Relaxed surfaces of Y2BiSe (P63/mmc)

Miller indices refer to the conventional cell with roughly a = 4.2 Å, c = 14.2 Å. A slab's termination, or an adsorbate's site, needn't be the most stable one. Unless it was free, the lattice is the bulk crystal's, which may come from another functional.

A (10-10) slab (6 Bi, 6 Se and 12 Y atoms), relaxed in r2SCAN with the first 8 atoms held:
24
Lattice="4.2518 0 0 0 14.2074 0 0 0 27.5738" pbc="T T F"
Bi 2.126 3.552 12.56
Y 2.126 8.715 12.56
Y 2.126 12.596 12.56
Se 0 0 13.787
Se 0 7.104 13.787
Y 2.126 1.612 15.014
Y 2.126 5.492 15.014
Bi 2.126 10.656 15.014
Bi 2.126 10.656 7.523
Y 0 8.868 8.961
Y 0 12.443 8.961
Se 2.126 0.014 10.063
Se 2.126 7.09 10.063
Bi 0 10.656 11.421
Y 0 1.478 11.479
Y 0 5.626 11.479
Y 0 8.582 16.095
Y 0 12.729 16.095
Bi 0 3.552 16.153
Se 2.126 7.118 17.511
Se 2.126 14.193 17.511
Y 0 1.764 18.613
Y 0 5.339 18.613
Bi 2.126 3.552 20.05

A (10-11) slab (12 Bi, 12 Se and 24 Y atoms), relaxed in r2SCAN:
48
Lattice="8.5036 0 0 2.1259 14.6768 0 0 0 25.9932" pbc="T T F"
Se 0.015 0.014 7.785
Bi 4.287 10.831 7.806
Bi 8.468 10.826 7.814
Y 2.13 8.844 8.87
Y 6.375 8.82 8.906
Y 6.433 0.961 9.321
Y 2.073 0.951 9.356
Y 2.123 12.346 9.417
Se 4.247 6.912 9.523
Se 8.508 6.891 9.48
Y 6.374 12.283 9.606
Y 2.121 5.122 10.376
Y 6.383 5.121 10.381
Bi 4.255 2.859 10.492
Bi 8.5 2.834 10.667
Se 8.548 13.59 11.209
Se 4.203 13.567 11.258
Bi 2.149 10.016 11.692
Bi 6.357 9.994 11.744
Y 8.513 7.789 12.341
Y 4.243 7.788 12.392
Y 4.265 0.33 12.606
Y 8.491 0.318 12.732
Se 2.118 5.946 12.996
Se 6.385 5.959 12.998
Y 8.517 11.587 13.261
Y 4.238 11.575 13.388
Y 4.261 4.118 13.602
Y 8.494 4.117 13.652
Bi 2.147 1.912 14.249
Bi 6.354 1.889 14.301
Se 6.426 13.015 14.735
Se 2.081 12.993 14.784
Bi 8.507 9.071 15.326
Bi 4.248 9.047 15.502
Y 2.121 6.784 15.612
Y 6.382 6.784 15.617
Y 4.255 14.3 16.387
Se 4.256 4.993 16.47
Se 8.499 5.015 16.513
Y 6.431 10.954 16.638
Y 8.507 14.236 16.576
Y 2.07 10.944 16.672
Y 2.128 3.086 17.087
Y 6.374 3.062 17.123
Bi 4.217 1.075 18.187
Bi 8.539 1.079 18.179
Se 8.488 11.892 18.208

A (10-13) slab (16 Bi, 16 Se and 32 Y atoms), relaxed in r2SCAN with the first 20 atoms held:
64
Lattice="8.5036 0 0 2.1259 17.9965 0 0 0 26.9275" pbc="T T F"
Y 4.252 9.475 11.567
Y 8.504 9.475 11.567
Se 4.252 6.696 12.515
Se 8.504 6.696 12.515
Y 4.252 3.917 13.464
Y 8.504 3.917 13.464
Bi 2.126 10.253 13.726
Bi 6.378 10.253 13.726
Y 4.252 12.538 13.948
Y 8.504 12.538 13.948
Se 2.126 14.564 13.969
Se 6.378 14.564 13.969
Y 4.252 16.59 13.989
Y 8.504 16.59 13.989
Bi 4.252 0.878 14.211
Bi 8.504 0.878 14.211
Y 2.126 7.215 14.473
Y 6.378 7.215 14.473
Se 2.126 4.436 15.422
Se 6.378 4.436 15.422
Bi 2.14 14.756 7.779
Bi 6.363 14.759 7.781
Y 8.504 8.495 8.005
Bi 8.503 5.457 8.126
Se 4.255 1.038 8.157
Se 8.5 1.065 8.162
Bi 4.252 5.417 8.197
Y 2.173 3.132 8.328
Y 6.331 3.13 8.328
Y 4.246 16.918 8.291
Y 8.508 16.89 8.293
Y 1.921 11.825 8.72
Y 6.582 11.826 8.717
Se 2.165 9.003 9.613
Se 6.339 9.003 9.613
Y 2.154 6.167 10.449
Y 6.35 6.168 10.448
Bi 4.252 12.477 10.733
Bi 8.502 12.555 10.912
Y 2.162 14.818 11.033
Y 6.341 14.817 11.024
Y 4.255 0.813 11.129
Y 8.499 0.818 11.122
Se 4.252 16.838 11.103
Se 8.503 16.808 11.104
Bi 2.122 3.125 11.328
Bi 6.382 3.128 11.328
Y 2.049 1.718 16.429
Y 6.455 1.719 16.43
Y 2.124 10.288 16.71
Y 6.38 10.295 16.707
Y 2.131 14.276 16.713
Y 6.372 14.346 16.729
Bi 4.253 7.978 16.889
Bi 8.502 7.984 16.909
Se 4.261 12.292 16.928
Se 8.494 12.295 16.937
Y 4.252 4.96 17.091
Y 8.503 4.958 17.119
Bi 4.114 16.519 17.317
Bi 8.64 16.514 17.313
Se 8.504 2.464 18.25
Se 4.252 2.387 18.263
Y 6.38 17.708 18.711

A (20-21) slab (12 Bi, 12 Se and 24 Y atoms), relaxed in r2SCAN with the first 22 atoms held:
48
Lattice="4.2518 0 0 2.1259 28.6524 0 0 0 28.7442" pbc="T T F"
Bi 2.126 16.823 11.965
Y 2.126 0.494 12.324
Y 2.126 21.944 12.629
Se 4.252 13.143 12.726
Y 2.126 4.342 12.823
Y 2.126 25.792 13.127
Bi 2.126 9.463 13.487
Se 4.252 20.188 13.639
Bi 4.252 2.261 13.791
Y 2.126 14.584 14.15
Y 4.252 7.381 14.455
Y 2.126 18.432 14.649
Se 4.252 27.233 14.552
Y 4.252 11.229 14.953
Bi 2.126 23.553 15.313
Se 2.126 5.625 15.465
Bi 4.252 16.35 15.617
Y 4.252 0.021 15.976
Y 4.252 21.471 16.28
Se 2.126 12.67 16.378
Y 4.252 3.869 16.475
Y 4.252 25.319 16.779
Bi 2.126 24.519 7.883
Y 4.252 12.249 8.168
Se 2.126 13.846 9.029
Y 4.252 22.563 9.082
Y 4.252 26.112 9.527
Bi 4.252 9.696 9.598
Se 2.126 20.652 9.94
Y 4.252 14.931 10.615
Se 2.126 27.753 10.839
Y 2.126 7.862 10.963
Y 2.126 11.706 11.174
Y 4.252 19.015 11.16
Bi 4.252 24.026 11.745
Se 4.252 6.014 11.762
Bi 4.252 9.008 17.227
Bi 2.126 1.794 17.363
Se 2.126 19.74 17.374
Y 4.252 14.218 17.799
Y 2.126 6.918 17.944
Y 4.252 17.821 18.253
Se 2.126 26.711 18.262
Se 4.252 5.136 19.14
Bi 2.126 15.842 19.413
Y 4.252 28.348 19.568
Y 2.126 3.248 20.042
Bi 4.252 1.284 21.226
